Relaxed point defects in CuNb2O6 (P21/c)

Each is one defect in a periodic cell, named by the atoms that it adds and removes. Nearby atoms may have rearranged, and its site needn't be the most stable one. Unless it was free, the lattice is the bulk crystal's, which may come from another functional.

One O vacancy (Cu16Nb32O95, net moment 1 μB), relaxed in r2SCAN:
143
Lattice="9.7963 0 5.7215 9.3918 0 17.285 19.5926 -14.2196 11.443" pbc="T T T"
Nb 3.739 -2.613 2.286
Nb 6.163 -2.178 4.05
O 6.833 -3.588 5.194
O 5.183 -1.094 5.152
O 9.278 -3.595 6.563
O 7.54 -1.109 6.587
Nb 10.923 -4.872 6.839
O 11.942 -8.22 7.648
Nb 8.39 -2.268 7.678
O 10.086 -5.995 8.022
O 11.718 -3.416 7.971
O 9.992 -1.353 8.125
O 14.305 -8.195 9.088
O 12.49 -1.339 9.263
Cu 15.916 -7.131 9.414
O 9.211 -3.46 9.442
O 7.502 -1.357 9.4
O 12.451 -5.992 9.48
O 14.216 -3.546 9.46
Nb 10.825 -2.217 9.75
O 16.785 -8.456 10.602
Nb 13.207 -4.932 10.716
O 11.664 -3.572 10.887
O 9.99 -1.077 10.91
O 14.884 -5.7 11.038
O 19.315 -8.495 11.818
O 19.068 -13.005 11.891
O 17.535 -10.544 11.933
O 17.394 -5.712 12.224
Cu 20.791 -14.116 12.293
Nb 15.883 -9.402 12.321
Nb 20.908 -9.408 12.287
O 12.353 -5.75 12.289
O 14.087 -3.616 12.349
O 12.36 -1.115 12.364
Nb 15.755 -4.846 12.664
O 20.008 -10.712 13.414
O 16.713 -8.21 13.395
Cu 18.269 -7.087 13.388
O 21.698 -12.87 13.482
Nb 13.185 -2.288 13.455
O 14.889 -6 13.794
O 11.531 -3.479 13.817
O 16.548 -3.473 13.806
O 14.783 -1.388 13.929
O 9.783 -1.379 13.951
O 24.199 -12.816 14.677
O 22.45 -10.729 14.792
O 19.087 -8.207 14.836
Nb 25.792 -11.89 15.141
Nb 20.795 -11.901 15.178
Cu 20.71 -7.165 15.157
Cu 15.725 -7.149 15.212
O 17.258 -5.972 15.22
O 13.993 -3.48 15.228
O 12.3 -1.358 15.169
Nb 15.647 -2.219 15.525
Nb 10.643 -2.213 15.565
Nb 18.237 -9.345 16.008
Nb 23.233 -9.35 15.956
Cu 23.175 -14.213 16.229
O 26.586 -13.094 16.215
O 21.621 -13.087 16.264
O 19.892 -10.596 16.306
O 24.885 -10.589 16.274
Nb 18.085 -4.778 16.277
O 21.589 -8.479 16.36
O 16.449 -3.614 16.698
O 14.779 -1.108 16.699
O 14.682 -5.675 16.828
O 19.684 -5.66 16.781
O 19.111 -8.491 17.602
O 24.089 -8.491 17.559
O 23.989 -13.108 17.719
O 22.345 -10.593 17.691
Cu 25.606 -14.151 18.04
O 17.222 -5.732 18.012
Nb 20.699 -9.416 18.076
O 13.869 -3.594 18.125
O 18.889 -3.588 18.065
O 17.152 -1.101 18.125
Nb 15.597 -4.867 18.391
Nb 20.469 -4.824 18.42
Nb 28.116 -11.923 18.842
Nb 23.128 -11.958 18.865
O 26.469 -12.823 19.231
O 24.776 -10.707 19.173
O 21.523 -8.241 19.173
Cu 18.081 -7.114 19.182
Cu 23.075 -7.11 19.191
Nb 17.99 -2.278 19.194
O 19.662 -5.988 19.559
O 16.329 -3.442 19.597
O 14.545 -1.396 19.73
O 29.001 -12.808 20.422
O 23.997 -12.816 20.473
O 22.246 -10.748 20.604
O 27.229 -10.708 20.563
O 23.914 -8.219 20.621
Nb 25.595 -11.905 20.932
O 17.144 -1.301 20.918
Cu 20.52 -7.153 20.973
O 17.035 -5.955 20.997
O 22.051 -5.971 20.985
O 18.77 -3.467 20.97
Nb 23.04 -9.364 21.765
Cu 27.979 -14.208 22.005
O 26.425 -13.086 22.02
O 24.695 -10.604 22.069
O 26.39 -8.467 22.125
Nb 17.865 -4.784 22.083
Nb 22.872 -4.783 22.059
O 21.398 -8.48 22.151
O 21.243 -3.586 22.444
O 19.473 -5.69 22.542
O 19.638 -1.083 22.479
O 27.154 -10.583 23.445
O 23.904 -8.504 23.36
O 28.803 -13.103 23.462
Cu 30.422 -14.161 23.797
Nb 25.495 -9.42 23.828
O 21.982 -5.714 23.777
Nb 27.939 -11.956 24.615
O 24.588 -10.726 24.942
O 29.593 -10.714 24.922
O 26.322 -8.234 24.913
Cu 22.882 -7.077 24.926
O 26.29 -12.834 24.997
O 31.286 -12.844 25.007
O 24.493 -5.985 25.264
O 28.807 -12.81 26.216
O 27.049 -10.726 26.334
O 28.695 -8.205 26.363
Nb 30.397 -11.915 26.719
Nb 27.815 -9.346 27.513
Cu 32.781 -14.197 27.712
O 29.492 -10.594 27.807
O 31.169 -13.121 27.853
O 33.578 -13.148 29.213
O 31.945 -10.596 29.196
Cu 35.214 -14.161 29.532
Nb 32.715 -11.984 30.364
Cu 37.592 -14.179 33.529
